Relaxed structures from a DFT study of one Fe atom on free-standing monolayer 1H-TaS2 with one Ta vacancy

They can include metastable forms and reference structures, such as a clean host or a free molecule. Learned potentials proposed many of the starting structures, and made any amorphous part.

A slab (FeS32Ta15, net moment 2 μB), relaxed in rev-vdW-DF2:
48
Lattice="13.3021 0 0 -6.6511 11.52 0 0 0 17" pbc="T T F"
S 4.77 10.437 6.528
S 6.615 1.918 6.814
S 9.997 1.952 6.815
S -1.667 4.81 6.826
S 4.965 4.775 6.811
S 8.325 4.813 6.773
S 3.315 7.63 6.769
S -3.324 7.677 6.826
S 6.685 7.693 6.816
S 1.613 10.578 6.768
S 1.667 4.74 6.856
S -0.006 7.676 6.862
S -1.716 10.596 6.859
S -0.039 1.819 7.032
S 3.227 1.863 7.027
S -5.095 10.579 7.032
Ta 1.73 8.68 8.334
Ta 4.981 8.767 8.28
Ta 3.443 11.448 8.274
Ta -1.584 2.903 8.392
Ta 5.013 2.904 8.419
Ta 8.282 2.92 8.35
Ta 0.014 5.703 8.402
Ta 6.658 5.721 8.35
Ta 3.314 5.77 8.365
Ta 9.965 5.756 8.368
Ta -4.932 8.694 8.395
Ta -1.705 8.676 8.402
Ta 0.001 11.503 8.362
Ta 1.555 2.917 8.532
Ta -3.358 11.407 8.532
S 5.073 10.612 9.819
S 6.684 1.91 9.94
S 9.981 1.892 9.858
S 4.993 4.837 9.947
S 8.315 4.806 9.939
S 0.039 7.702 9.886
S 3.385 7.715 9.883
S 6.627 7.707 9.864
S 1.724 10.599 9.879
S -1.694 4.862 9.954
S 1.708 4.895 10.002
S -3.291 7.626 9.956
S -1.56 10.554 9.997
S 3.35 1.936 10.116
S -0.103 2.348 10.336
S -4.675 10.263 10.339
Fe 1.42 0.824 10.472

A slab (FeS32Ta15, net moment 2 μB), relaxed in rev-vdW-DF2:
48
Lattice="13.3021 0 0 -6.6511 11.52 0 0 0 17" pbc="T T F"
S 3.318 1.915 6.946
S 6.645 1.912 6.921
S -1.667 4.792 6.935
S 1.66 4.791 6.937
S 4.981 4.804 6.917
S 8.318 4.809 6.921
S -3.338 7.689 6.936
S 3.332 7.687 6.937
S 6.651 7.689 6.946
S -1.677 10.566 6.936
S 1.668 10.567 6.935
S 0 1.803 7.007
S 9.975 1.921 6.952
S 0.001 7.68 6.968
S -5.094 10.621 7.003
S 5.09 10.619 7.008
Fe 0 0.001 8.5
Ta 3.287 0.003 8.5
Ta 6.65 0.013 8.5
Ta 10.011 0.005 8.5
Ta 1.655 2.849 8.5
Ta 11.653 2.847 8.5
Ta 5.021 2.905 8.5
Ta 8.262 2.91 8.5
Ta -0.004 5.713 8.5
Ta 3.35 5.745 8.5
Ta 6.646 5.718 8.5
Ta 9.966 5.755 8.5
Ta -1.699 8.66 8.5
Ta 1.701 8.666 8.5
Ta 5.011 8.661 8.5
Ta 8.292 8.672 8.5
S 0 1.803 9.993
S 9.975 1.921 10.048
S 0.001 7.68 10.033
S -5.094 10.621 9.998
S 5.09 10.619 9.993
S 3.318 1.915 10.055
S 6.645 1.912 10.079
S -1.667 4.792 10.065
S 1.66 4.791 10.063
S 4.981 4.804 10.083
S 8.318 4.809 10.079
S -3.338 7.689 10.064
S 3.332 7.687 10.063
S 6.651 7.689 10.055
S -1.677 10.566 10.064
S 1.667 10.568 10.065

A slab (S32Ta15, net moment 1.2 μB), relaxed in rev-vdW-DF2:
47
Lattice="13.3021 0 0 -6.6511 11.52 0 0 0 17" pbc="T T F"
S -4.909 10.514 6.848
S 6.639 1.914 6.936
S -0.002 2.017 6.855
S -1.688 4.811 6.942
S 1.683 4.807 6.932
S 4.981 4.804 6.922
S 8.313 4.813 6.936
S -3.336 7.668 6.937
S 3.329 7.659 6.933
S 4.902 10.513 6.854
S -1.658 10.575 6.936
S 1.641 10.577 6.942
S 3.292 1.902 6.97
S 9.988 1.914 6.982
S -0.001 7.68 6.995
S 6.649 7.717 6.971
Ta -1.536 2.851 8.5
Ta 1.561 2.866 8.5
Ta 4.975 2.901 8.499
Ta 8.284 2.896 8.499
Ta 0.008 5.682 8.5
Ta -3.323 5.773 8.5
Ta 3.327 5.759 8.5
Ta 6.626 5.76 8.5
Ta -1.724 8.676 8.5
Ta 1.734 8.673 8.5
Ta 4.95 8.736 8.5
Ta -4.955 8.76 8.5
Ta -3.412 11.431 8.5
Ta 3.415 11.425 8.5
Ta -0.01 11.51 8.5
S 3.292 1.903 10.029
S 9.987 1.914 10.017
S -0.001 7.68 10.005
S 6.649 7.717 10.029
S 6.639 1.914 10.063
S -0.002 2.018 10.145
S -1.688 4.811 10.057
S 1.683 4.808 10.067
S 4.981 4.804 10.077
S 8.313 4.813 10.063
S -3.336 7.668 10.063
S 3.329 7.659 10.067
S 4.902 10.513 10.146
S -1.658 10.575 10.064
S 1.641 10.577 10.058
S -4.908 10.514 10.152
